Relaxed structures from a DFT study of the bcc Mo(110) / 4 atomic planes of bcc Ta(110) / fcc Cu(111) junction

They can include metastable forms and reference structures, such as a clean host or a free molecule. Learned potentials proposed many of the starting structures, and made any amorphous part.

The stack (Cu45Mo35Ta28), relaxed in r2SCAN under constraints:
108
Lattice="4.4922 0 0 -2.2461 11.1176 0 0 0 42" pbc="T T F"
Mo 2.246 0 6.5
Mo 0 1.588 6.5
Mo 2.246 3.176 6.5
Mo 0 4.765 6.5
Mo 2.246 6.353 6.5
Mo 0 7.941 6.5
Mo 2.246 9.529 6.5
Mo 0 0 8.712
Mo 2.246 1.588 8.712
Mo 0 3.176 8.712
Mo 2.246 4.765 8.712
Mo 0 6.353 8.712
Mo 2.246 7.941 8.712
Mo 0 9.529 8.712
Mo 2.248 0 10.929
Mo 0.002 1.588 10.929
Mo 2.248 3.177 10.929
Mo 0.002 4.765 10.929
Mo 2.248 6.353 10.929
Mo 0.002 7.941 10.929
Mo 2.248 9.529 10.929
Mo 0.003 0 13.14
Mo 2.249 1.589 13.14
Mo 0.003 3.177 13.14
Mo 2.249 4.765 13.14
Mo 0.003 6.353 13.14
Mo 2.249 7.942 13.14
Mo 0.003 9.53 13.14
Mo 2.248 0 15.331
Mo 0.002 1.589 15.331
Mo 2.248 3.177 15.331
Mo 0.002 4.765 15.331
Mo 2.248 6.353 15.331
Mo 0.002 7.942 15.331
Mo 2.248 9.53 15.332
Ta 0.002 0 17.619
Ta 2.248 1.588 17.618
Ta 0.003 3.177 17.618
Ta 2.249 4.765 17.618
Ta 0.003 6.353 17.618
Ta 2.249 7.941 17.619
Ta 0.002 9.53 17.619
Ta 2.247 0.001 20.056
Ta 0 1.588 20.055
Ta 2.248 3.176 20.053
Ta 0.002 4.765 20.054
Ta 2.248 6.353 20.054
Ta 0.002 7.942 20.054
Ta 2.247 9.531 20.055
Ta 4.481 0 22.479
Ta 2.239 1.588 22.477
Ta 0.002 3.175 22.473
Ta 2.256 4.764 22.471
Ta 0.012 6.356 22.472
Ta 2.251 7.945 22.474
Ta -0.006 9.531 22.477
Ta 2.205 0.003 24.917
Ta -0.029 1.589 24.925
Ta 2.251 3.175 24.929
Ta 0.035 4.762 24.908
Ta 2.286 6.354 24.903
Ta 0.015 7.945 24.925
Ta 2.225 9.533 24.929
Cu 3.62 0.047 27.205
Cu 1.331 1.295 27.229
Cu 3.133 4.986 27.192
Cu 0.867 6.227 27.182
Cu -1.269 7.461 27.238
Cu -0.944 9.919 27.244
Cu 3.441 2.529 27.273
Cu 1.021 3.756 27.254
Cu 1.148 8.687 27.278
Cu 0.426 0.046 29.323
Cu 2.661 1.267 29.33
Cu 0.375 2.497 29.336
Cu 2.561 3.739 29.32
Cu 0.269 4.982 29.302
Cu 2.51 6.222 29.3
Cu 0.3 7.464 29.316
Cu 2.607 8.708 29.336
Cu 0.407 9.94 29.336
Cu 1.815 0.042 31.395
Cu 4.06 1.272 31.395
Cu 1.805 2.507 31.392
Cu -0.458 3.744 31.382
Cu 1.773 4.982 31.373
Cu -0.475 6.219 31.373
Cu 1.782 7.456 31.38
Cu -0.446 8.694 31.391
Cu 1.812 9.929 31.397
Cu 3.245 0.032 33.439
Cu 0.999 1.267 33.439
Cu 3.245 2.502 33.439
Cu 0.999 3.738 33.439
Cu 3.245 4.973 33.439
Cu 0.999 6.208 33.439
Cu -1.247 7.444 33.439
Cu 0.999 8.679 33.439
Cu -1.247 9.914 33.439
Cu 0.195 0.032 35.501
Cu 2.441 1.267 35.501
Cu 0.195 2.502 35.501
Cu 2.441 3.738 35.501
Cu 0.195 4.973 35.501
Cu 2.441 6.208 35.501
Cu 0.195 7.444 35.501
Cu 2.441 8.679 35.501
Cu 0.195 9.914 35.501

The stack (Cu45Mo35Ta28), relaxed in r2SCAN under constraints:
108
Lattice="4.4922 0 0 -2.2461 11.1176 0 0 0 42" pbc="T T F"
Mo 2.246 0 6.5
Mo 0 1.588 6.5
Mo 2.246 3.176 6.5
Mo 0 4.765 6.5
Mo 2.246 6.353 6.5
Mo 0 7.941 6.5
Mo 2.246 9.529 6.5
Mo 0 0 8.712
Mo 2.246 1.588 8.712
Mo 0 3.176 8.712
Mo 2.246 4.765 8.712
Mo 0 6.353 8.712
Mo 2.246 7.941 8.712
Mo 0 9.529 8.712
Mo 2.247 0 10.929
Mo 0.001 1.588 10.93
Mo 2.247 3.177 10.93
Mo 0.001 4.765 10.929
Mo 2.247 6.353 10.93
Mo 0.001 7.941 10.93
Mo 2.247 9.53 10.929
Mo 0.002 0 13.14
Mo 2.248 1.589 13.141
Mo 0.002 3.177 13.141
Mo 2.248 4.765 13.141
Mo 0.002 6.353 13.141
Mo 2.248 7.941 13.141
Mo 0.002 9.53 13.141
Mo 2.248 0 15.332
Mo 0.002 1.588 15.332
Mo 2.248 3.176 15.332
Mo 0.002 4.765 15.332
Mo 2.248 6.353 15.332
Mo 0.002 7.941 15.332
Mo 2.248 9.529 15.331
Ta 0.001 0 17.619
Ta 2.247 1.588 17.619
Ta 0.001 3.176 17.62
Ta 2.247 4.765 17.62
Ta 0.001 6.353 17.62
Ta 2.247 7.941 17.619
Ta 0.001 9.529 17.619
Ta 2.248 0 20.055
Ta 0.002 1.588 20.057
Ta 2.247 3.176 20.057
Ta 0.001 4.764 20.056
Ta 2.246 6.353 20.056
Ta 0 7.941 20.056
Ta 2.247 9.53 20.055
Ta 0.006 0.001 22.476
Ta 2.258 1.589 22.478
Ta 0.01 3.176 22.477
Ta 2.246 4.763 22.476
Ta -0.009 6.351 22.475
Ta 2.236 7.942 22.474
Ta -0.003 9.531 22.474
Ta 2.268 0.001 24.928
Ta 0.042 1.587 24.916
Ta 2.278 3.175 24.922
Ta -0.002 4.762 24.93
Ta 2.212 6.352 24.912
Ta -0.039 7.944 24.908
Ta 2.232 9.533 24.926
Cu 0.947 0.402 27.239
Cu 3.117 1.646 27.199
Cu 0.909 2.896 27.221
Cu -0.891 6.588 27.199
Cu 1.378 7.828 27.186
Cu -0.974 9.062 27.238
Cu 3.289 4.131 27.268
Cu 1.217 5.358 27.257
Cu 1.102 10.288 27.273
Cu 4.086 0.437 29.331
Cu 1.819 1.658 29.317
Cu -0.416 2.877 29.327
Cu 1.87 4.103 29.338
Cu -0.318 5.345 29.326
Cu 1.972 6.591 29.312
Cu -0.267 7.834 29.309
Cu 1.947 9.078 29.32
Cu -0.358 10.323 29.334
Cu 1.072 0.419 31.393
Cu 3.307 1.657 31.394
Cu 1.067 2.895 31.394
Cu 3.331 4.134 31.393
Cu 1.103 5.371 31.39
Cu -1.131 6.603 31.387
Cu 1.117 7.832 31.387
Cu -1.138 9.063 31.389
Cu 1.091 10.298 31.392
Cu 2.538 0.414 33.441
Cu 0.292 1.649 33.441
Cu 2.538 2.885 33.441
Cu 0.292 4.12 33.441
Cu 2.538 5.355 33.441
Cu 0.292 6.591 33.441
Cu 2.538 7.826 33.441
Cu 0.292 9.061 33.441
Cu -1.954 10.296 33.441
Cu 3.98 0.414 35.503
Cu 1.734 1.649 35.503
Cu -0.512 2.885 35.503
Cu 1.734 4.12 35.503
Cu -0.512 5.355 35.503
Cu 1.734 6.591 35.503
Cu -0.512 7.826 35.503
Cu 1.734 9.061 35.503
Cu -0.512 10.296 35.503

The stack (Cu45Mo35Ta28), relaxed in r2SCAN under constraints:
108
Lattice="4.4922 0 0 -2.2461 11.1176 0 0 0 42" pbc="T T F"
Mo 2.246 0 6.5
Mo 0 1.588 6.5
Mo 2.246 3.176 6.5
Mo 0 4.765 6.5
Mo 2.246 6.353 6.5
Mo 0 7.941 6.5
Mo 2.246 9.529 6.5
Mo 0 0 8.712
Mo 2.246 1.588 8.712
Mo 0 3.176 8.712
Mo 2.246 4.765 8.712
Mo 0 6.353 8.712
Mo 2.246 7.941 8.712
Mo 0 9.529 8.712
Mo 2.245 0 10.929
Mo -0.001 1.588 10.929
Mo 2.245 3.176 10.929
Mo -0.001 4.765 10.929
Mo 2.245 6.353 10.929
Mo -0.001 7.941 10.929
Mo 2.245 9.529 10.929
Mo 4.491 0 13.14
Mo 2.245 1.588 13.14
Mo -0.001 3.177 13.14
Mo 2.245 4.765 13.14
Mo -0.001 6.353 13.14
Mo 2.245 7.941 13.14
Mo -0.001 9.53 13.14
Mo 2.243 0 15.331
Mo -0.003 1.589 15.331
Mo 2.243 3.177 15.331
Mo -0.003 4.765 15.33
Mo 2.243 6.353 15.33
Mo -0.003 7.942 15.33
Mo 2.243 9.53 15.331
Ta 4.491 0 17.617
Ta 2.245 1.588 17.617
Ta -0.001 3.177 17.617
Ta 2.245 4.765 17.616
Ta -0.001 6.353 17.616
Ta 2.245 7.942 17.617
Ta -0.001 9.53 17.617
Ta 2.245 3.176 20.05
Ta -0.002 4.765 20.05
Ta 2.244 6.354 20.049
Ta -0.001 7.942 20.05
Ta 2.246 -0.001 20.053
Ta 0 1.587 20.051
Ta 2.246 9.53 20.052
Ta 2.246 1.585 22.47
Ta -0.011 3.172 22.467
Ta 2.23 4.763 22.464
Ta -0.012 6.354 22.465
Ta 2.244 7.943 22.468
Ta 0.006 9.529 22.473
Ta -2.239 11.116 22.474
Ta 0.01 1.585 24.922
Ta 2.219 3.173 24.909
Ta -0.046 4.764 24.892
Ta 2.213 6.355 24.905
Ta 0.001 7.941 24.923
Ta 2.278 9.527 24.915
Ta 0.036 11.114 24.912
Cu 3.224 1.105 27.247
Cu 3.549 3.562 27.207
Cu 1.381 4.802 27.166
Cu -0.917 6.045 27.194
Cu 0.894 9.738 27.209
Cu -1.366 10.984 27.201
Cu 1.142 2.335 27.261
Cu 1.181 7.274 27.254
Cu -1.235 8.502 27.256
Cu 1.854 1.084 29.331
Cu -0.338 2.319 29.324
Cu 1.965 3.565 29.304
Cu -0.258 4.808 29.291
Cu 1.973 6.05 29.3
Cu -0.324 7.296 29.319
Cu 1.863 8.534 29.33
Cu -0.418 9.76 29.32
Cu 1.825 10.978 29.318
Cu 3.331 1.11 31.388
Cu 1.103 2.349 31.385
Cu 3.364 3.583 31.379
Cu 1.124 4.812 31.376
Cu -1.126 6.04 31.379
Cu 1.106 7.273 31.384
Cu -1.158 8.51 31.387
Cu 1.073 9.75 31.39
Cu -1.174 10.988 31.391
Cu 0.3 1.096 33.436
Cu 2.547 2.332 33.436
Cu 0.3 3.567 33.436
Cu 2.547 4.802 33.436
Cu 0.3 6.037 33.436
Cu 2.547 7.273 33.436
Cu 0.3 8.508 33.436
Cu -1.946 9.743 33.436
Cu 0.3 10.979 33.436
Cu 1.742 1.096 35.498
Cu 3.989 2.332 35.498
Cu 1.742 3.567 35.498
Cu -0.504 4.802 35.498
Cu 1.742 6.037 35.498
Cu -0.504 7.273 35.498
Cu 1.742 8.508 35.498
Cu -0.504 9.743 35.498
Cu 1.742 10.979 35.498

The stack (Cu43Mo35Ta28), relaxed in r2SCAN under constraints:
106
Lattice="4.4922 0 0 -2.2461 11.1176 0 0 0 42" pbc="T T F"
Mo 2.246 0 6.5
Mo 0 1.588 6.5
Mo 2.246 3.176 6.5
Mo 0 4.765 6.5
Mo 2.246 6.353 6.5
Mo 0 7.941 6.5
Mo 2.246 9.529 6.5
Mo 0 0 8.712
Mo 2.246 1.588 8.712
Mo 0 3.176 8.712
Mo 2.246 4.765 8.712
Mo 0 6.353 8.712
Mo 2.246 7.941 8.712
Mo 0 9.529 8.712
Mo 2.248 0 10.929
Mo 0.002 1.588 10.929
Mo 2.248 3.177 10.929
Mo 0.002 4.765 10.929
Mo 2.248 6.353 10.929
Mo 0.002 7.941 10.929
Mo 2.248 9.529 10.929
Mo 0.003 0 13.14
Mo 2.249 1.588 13.14
Mo 0.002 3.177 13.14
Mo 2.249 4.765 13.14
Mo 0.002 6.353 13.14
Mo 2.249 7.941 13.14
Mo 0.003 9.53 13.14
Mo 2.247 0 15.331
Mo 0.001 1.588 15.331
Mo 2.247 3.177 15.331
Mo 0.001 4.765 15.331
Mo 2.247 6.353 15.331
Mo 0.001 7.941 15.331
Mo 2.247 9.529 15.331
Ta 0.002 -0.001 17.618
Ta 2.247 1.588 17.617
Ta 0.001 3.176 17.617
Ta 2.247 4.765 17.617
Ta 0.001 6.353 17.618
Ta 2.248 7.941 17.618
Ta 0.002 9.529 17.618
Ta 2.248 0 20.055
Ta 0 1.589 20.052
Ta 2.245 3.178 20.052
Ta -0.002 4.766 20.053
Ta 2.246 6.354 20.053
Ta 0.002 7.943 20.055
Ta 2.249 9.53 20.057
Ta 0.006 0.001 22.483
Ta 2.245 1.587 22.48
Ta -0.007 3.174 22.479
Ta 2.239 4.766 22.48
Ta -0.002 6.354 22.482
Ta 2.25 7.939 22.484
Ta 0.008 9.528 22.486
Ta 2.258 0.005 24.904
Ta -0.002 1.591 24.914
Ta 2.232 3.176 24.892
Ta -0.016 4.766 24.887
Ta 2.24 6.353 24.914
Ta 0.009 7.938 24.914
Ta 2.263 9.53 24.893
Cu -0.144 3.217 27.044
Cu 2.089 4.735 27.042
Cu 2.351 7.977 27.047
Cu 0.165 9.542 27.036
Cu -2.115 11.087 27.043
Cu 2.222 1.613 27.053
Cu -0.077 6.304 27.052
Cu 3.521 4.649 29.042
Cu -1.271 9.578 29.029
Cu 1.094 0.926 29.124
Cu 3.445 2.161 29.114
Cu 1.266 3.389 29.054
Cu 1.222 5.885 29.096
Cu -1.121 7.117 29.129
Cu 1.026 8.343 29.079
Cu 1.005 10.822 29.061
Cu 2.621 3.412 31.144
Cu 0.377 4.633 31.139
Cu 2.551 8.343 31.147
Cu 0.285 9.581 31.135
Cu -1.95 10.816 31.143
Cu 2.578 0.941 31.157
Cu 0.362 2.181 31.161
Cu 2.613 5.86 31.156
Cu 0.343 7.098 31.159
Cu 4.031 0.928 33.199
Cu 1.785 2.163 33.199
Cu -0.461 3.398 33.199
Cu 1.785 4.634 33.199
Cu -0.461 5.869 33.199
Cu 1.785 7.104 33.199
Cu -0.461 8.339 33.199
Cu 1.785 9.575 33.199
Cu -0.461 10.81 33.199
Cu 0.981 0.928 35.26
Cu 3.227 2.163 35.26
Cu 0.981 3.398 35.26
Cu 3.227 4.634 35.26
Cu 0.981 5.869 35.26
Cu -1.265 7.104 35.26
Cu 0.981 8.339 35.26
Cu -1.265 9.575 35.26
Cu 0.981 10.81 35.26

The stack (Cu44Mo35Ta28), relaxed in r2SCAN under constraints:
107
Lattice="4.4922 0 0 -2.2461 11.1176 0 0 0 42" pbc="T T F"
Mo 2.246 0 6.5
Mo 0 1.588 6.5
Mo 2.246 3.176 6.5
Mo 0 4.765 6.5
Mo 2.246 6.353 6.5
Mo 0 7.941 6.5
Mo 2.246 9.529 6.5
Mo 0 0 8.712
Mo 2.246 1.588 8.712
Mo 0 3.176 8.712
Mo 2.246 4.765 8.712
Mo 0 6.353 8.712
Mo 2.246 7.941 8.712
Mo 0 9.529 8.712
Mo 2.246 0 10.929
Mo 0 1.588 10.929
Mo 2.245 3.176 10.93
Mo -0.001 4.765 10.929
Mo 2.246 6.353 10.929
Mo 0 7.941 10.929
Mo 2.246 9.53 10.929
Mo 4.492 0 13.14
Mo 2.245 1.588 13.14
Mo -0.001 3.176 13.14
Mo 2.245 4.764 13.14
Mo -0.001 6.353 13.139
Mo 2.245 7.941 13.14
Mo -0.001 9.53 13.14
Mo 2.246 0.001 15.332
Mo -0.001 1.588 15.332
Mo 2.245 3.176 15.331
Mo -0.001 4.765 15.33
Mo 2.245 6.354 15.329
Mo 0 7.942 15.33
Mo 2.246 9.531 15.331
Ta 0 0.001 17.622
Ta 2.246 1.588 17.622
Ta -0.001 3.175 17.618
Ta 2.245 4.763 17.615
Ta -0.001 6.353 17.614
Ta 2.246 7.944 17.616
Ta 0 9.531 17.618
Ta -0.003 4.764 20.045
Ta 2.245 6.355 20.041
Ta 0.001 7.947 20.046
Ta 2.248 0.003 20.065
Ta 0 1.588 20.064
Ta 2.244 3.174 20.059
Ta 2.249 9.535 20.06
Ta 0.003 0.01 22.505
Ta 2.248 1.58 22.505
Ta 0 3.165 22.488
Ta 2.245 4.759 22.458
Ta -0.001 6.353 22.454
Ta 2.247 7.946 22.459
Ta 0.002 9.541 22.489
Ta 2.247 3.178 24.886
Ta -0.003 4.766 24.886
Ta 2.243 6.35 24.883
Ta 0 7.936 24.893
Ta 2.249 9.532 24.882
Ta 2.25 0.007 24.979
Ta 0.005 1.591 24.986
Cu 2.539 1.772 27.132
Cu 0.461 3.219 27.122
Cu 2.861 4.5 27.129
Cu 1.518 8.324 27.137
Cu -0.527 9.564 27.117
Cu 1.909 10.969 27.127
Cu 0.898 5.82 27.171
Cu -1.065 7.015 27.182
Cu 1.176 2.077 29.221
Cu 3.433 3.286 29.196
Cu 1.203 4.53 29.224
Cu -1.077 8.305 29.247
Cu 1.169 9.552 29.209
Cu -1.065 10.776 29.197
Cu 3.43 0.863 29.262
Cu -1.041 5.768 29.257
Cu 1.188 7.051 29.263
Cu 1.99 0.87 31.299
Cu -0.247 2.107 31.298
Cu 2.003 3.337 31.289
Cu -0.25 4.565 31.292
Cu 1.986 5.805 31.298
Cu -0.266 7.045 31.302
Cu 1.982 8.286 31.303
Cu -0.253 9.521 31.293
Cu 1.999 10.752 31.297
Cu 0.547 0.878 33.347
Cu 2.793 2.114 33.347
Cu 0.547 3.349 33.347
Cu 2.793 4.584 33.347
Cu 0.547 5.82 33.347
Cu 2.793 7.055 33.347
Cu 0.547 8.29 33.347
Cu -1.7 9.525 33.347
Cu 0.547 10.761 33.347
Cu 3.597 0.878 35.409
Cu 1.351 2.114 35.409
Cu 3.597 3.349 35.409
Cu 1.351 4.584 35.409
Cu -0.895 5.82 35.409
Cu 1.351 7.055 35.409
Cu -0.895 8.29 35.409
Cu 1.351 9.525 35.409
Cu -0.895 10.761 35.409

One of the parted halves (Mo35), relaxed in r2SCAN with the first 14 atoms held:
35
Lattice="4.4922 0 0 -2.2461 11.1176 0 0 0 42" pbc="T T F"
Mo 2.246 0 6.5
Mo 0 1.588 6.5
Mo 2.246 3.176 6.5
Mo 0 4.765 6.5
Mo 2.246 6.353 6.5
Mo 0 7.941 6.5
Mo 2.246 9.529 6.5
Mo 0 0 8.712
Mo 2.246 1.588 8.712
Mo 0 3.176 8.712
Mo 2.246 4.765 8.712
Mo 0 6.353 8.712
Mo 2.246 7.941 8.712
Mo 0 9.529 8.712
Mo 2.246 0 10.927
Mo 0 1.588 10.927
Mo 2.246 3.176 10.927
Mo 0 4.765 10.927
Mo 2.246 6.353 10.927
Mo 0 7.941 10.927
Mo 2.246 9.529 10.927
Mo 0 -0.001 13.156
Mo 2.246 1.588 13.156
Mo 0 3.176 13.156
Mo 2.246 4.765 13.156
Mo 0 6.352 13.156
Mo 2.246 7.941 13.156
Mo 0 9.529 13.156
Mo 2.246 0 15.254
Mo 0 1.587 15.253
Mo 2.245 3.175 15.253
Mo 0 4.764 15.254
Mo 2.246 6.353 15.253
Mo 0 7.942 15.253
Mo 2.246 9.53 15.254

One of the parted halves (Cu45Ta28), relaxed in r2SCAN with the first 18 atoms held:
73
Lattice="4.4922 0 0 -2.2461 11.1176 0 0 0 42" pbc="T T F"
Cu 3.245 0.032 33.439
Cu 0.999 1.267 33.439
Cu 3.245 2.502 33.439
Cu 0.999 3.738 33.439
Cu 3.245 4.973 33.439
Cu 0.999 6.208 33.439
Cu -1.247 7.444 33.439
Cu 0.999 8.679 33.439
Cu -1.247 9.914 33.439
Cu 0.195 0.032 35.501
Cu 2.441 1.267 35.501
Cu 0.195 2.502 35.501
Cu 2.441 3.738 35.501
Cu 0.195 4.973 35.501
Cu 2.441 6.208 35.501
Cu 0.195 7.444 35.501
Cu 2.441 8.679 35.501
Cu 0.195 9.914 35.501
Ta 0.012 0.017 17.7
Ta 2.257 1.605 17.7
Ta 0.01 3.193 17.7
Ta 2.255 4.781 17.699
Ta 0.01 6.369 17.699
Ta 2.257 7.958 17.7
Ta 0.012 9.547 17.701
Ta 2.255 0.018 20.073
Ta 0.009 1.605 20.072
Ta 2.256 3.193 20.071
Ta 0.012 4.781 20.07
Ta 2.259 6.37 20.069
Ta 0.012 7.959 20.069
Ta 2.256 9.548 20.071
Ta 0.001 0.017 22.475
Ta 2.25 1.604 22.473
Ta 0.012 3.191 22.469
Ta 2.266 4.781 22.466
Ta 0.022 6.372 22.466
Ta 2.261 7.961 22.468
Ta 0.006 9.548 22.471
Ta 2.221 0.017 24.918
Ta -0.014 1.605 24.926
Ta 2.263 3.192 24.927
Ta 0.043 4.78 24.906
Ta 2.292 6.372 24.902
Ta 0.023 7.961 24.923
Ta 2.238 9.547 24.927
Cu 3.621 0.049 27.206
Cu 1.329 1.295 27.232
Cu 1.021 3.755 27.248
Cu 3.14 4.987 27.188
Cu 0.881 6.228 27.181
Cu -1.254 7.463 27.237
Cu -0.937 9.922 27.242
Cu 3.437 2.528 27.271
Cu 1.16 8.69 27.274
Cu 0.427 0.048 29.324
Cu 2.661 1.27 29.331
Cu 0.375 2.501 29.335
Cu 2.562 3.742 29.317
Cu 0.273 4.985 29.299
Cu 2.516 6.224 29.297
Cu 0.306 7.466 29.314
Cu 2.611 8.71 29.334
Cu 0.41 9.942 29.335
Cu 1.816 0.044 31.395
Cu 4.06 1.275 31.396
Cu 1.805 2.509 31.391
Cu -0.458 3.747 31.381
Cu 1.774 4.984 31.372
Cu -0.473 6.221 31.372
Cu 1.784 7.458 31.379
Cu -0.445 8.695 31.391
Cu 1.813 9.93 31.396

One of the parted halves (Mo35Ta28), relaxed in r2SCAN with the first 14 atoms held:
63
Lattice="4.4922 0 0 -2.2461 11.1176 0 0 0 42" pbc="T T F"
Mo 2.246 0 6.5
Mo 0 1.588 6.5
Mo 2.246 3.176 6.5
Mo 0 4.765 6.5
Mo 2.246 6.353 6.5
Mo 0 7.941 6.5
Mo 2.246 9.529 6.5
Mo 0 0 8.712
Mo 2.246 1.588 8.712
Mo 0 3.176 8.712
Mo 2.246 4.765 8.712
Mo 0 6.353 8.712
Mo 2.246 7.941 8.712
Mo 0 9.529 8.712
Mo 2.246 0 10.929
Mo 0 1.588 10.929
Mo 2.246 3.176 10.929
Mo 0 4.765 10.929
Mo 2.246 6.353 10.929
Mo 0 7.941 10.929
Mo 2.246 9.529 10.929
Mo 0 0 13.141
Mo 2.246 1.588 13.141
Mo 0 3.177 13.141
Mo 2.246 4.765 13.141
Mo 0 6.353 13.141
Mo 2.246 7.941 13.141
Mo 0 9.53 13.141
Mo 2.246 0 15.333
Mo 0 1.588 15.332
Mo 2.246 3.177 15.332
Mo -0.001 4.765 15.332
Mo 2.246 6.353 15.333
Mo 0 7.941 15.333
Mo 2.246 9.53 15.333
Ta 0 0 17.619
Ta 2.246 1.588 17.619
Ta -0.001 3.177 17.618
Ta 2.245 4.765 17.618
Ta -0.001 6.353 17.619
Ta 2.246 7.942 17.62
Ta 0 9.53 17.62
Ta 2.245 0.001 20.059
Ta -0.001 1.589 20.058
Ta 2.244 3.177 20.057
Ta -0.002 4.765 20.057
Ta 2.245 6.353 20.058
Ta -0.001 7.941 20.059
Ta 2.245 9.53 20.06
Ta 4.491 0.001 22.477
Ta 2.245 1.589 22.476
Ta -0.001 3.177 22.475
Ta 2.245 4.765 22.476
Ta -0.001 6.353 22.476
Ta 2.245 7.942 22.477
Ta -0.001 9.53 22.477
Ta 2.244 0.001 24.846
Ta -0.002 1.589 24.845
Ta 2.245 3.177 24.845
Ta 0 4.765 24.845
Ta 2.246 6.353 24.845
Ta -0.001 7.941 24.846
Ta 2.244 9.53 24.846

One of the parted halves (Cu45), relaxed in r2SCAN with the first 18 atoms held:
45
Lattice="4.4922 0 0 -2.2461 11.1176 0 0 0 42" pbc="T T F"
Cu 3.245 0.032 33.439
Cu 0.999 1.267 33.439
Cu 3.245 2.502 33.439
Cu 0.999 3.738 33.439
Cu 3.245 4.973 33.439
Cu 0.999 6.208 33.439
Cu -1.247 7.444 33.439
Cu 0.999 8.679 33.439
Cu -1.247 9.914 33.439
Cu 0.195 0.032 35.501
Cu 2.441 1.267 35.501
Cu 0.195 2.502 35.501
Cu 2.441 3.738 35.501
Cu 0.195 4.973 35.501
Cu 2.441 6.208 35.501
Cu 0.195 7.444 35.501
Cu 2.441 8.679 35.501
Cu 0.195 9.914 35.501
Cu 3.403 0.009 27.295
Cu 1.158 1.243 27.295
Cu 3.406 2.479 27.297
Cu 1.161 3.714 27.295
Cu 3.406 4.95 27.295
Cu 1.158 6.185 27.296
Cu -1.09 7.421 27.295
Cu 1.156 8.656 27.296
Cu -1.089 9.891 27.295
Cu 0.357 0.02 29.331
Cu 2.603 1.256 29.331
Cu 0.358 2.491 29.331
Cu 2.603 3.727 29.331
Cu 0.356 4.961 29.332
Cu 2.603 6.196 29.331
Cu 0.356 7.431 29.331
Cu 2.603 8.667 29.331
Cu 0.357 9.902 29.331
Cu 1.801 0.026 31.386
Cu 4.047 1.262 31.385
Cu 1.801 2.497 31.386
Cu -0.446 3.731 31.386
Cu 1.802 4.967 31.385
Cu -0.446 6.203 31.385
Cu 1.801 7.438 31.385
Cu -0.445 8.673 31.386
Cu 1.801 9.908 31.386
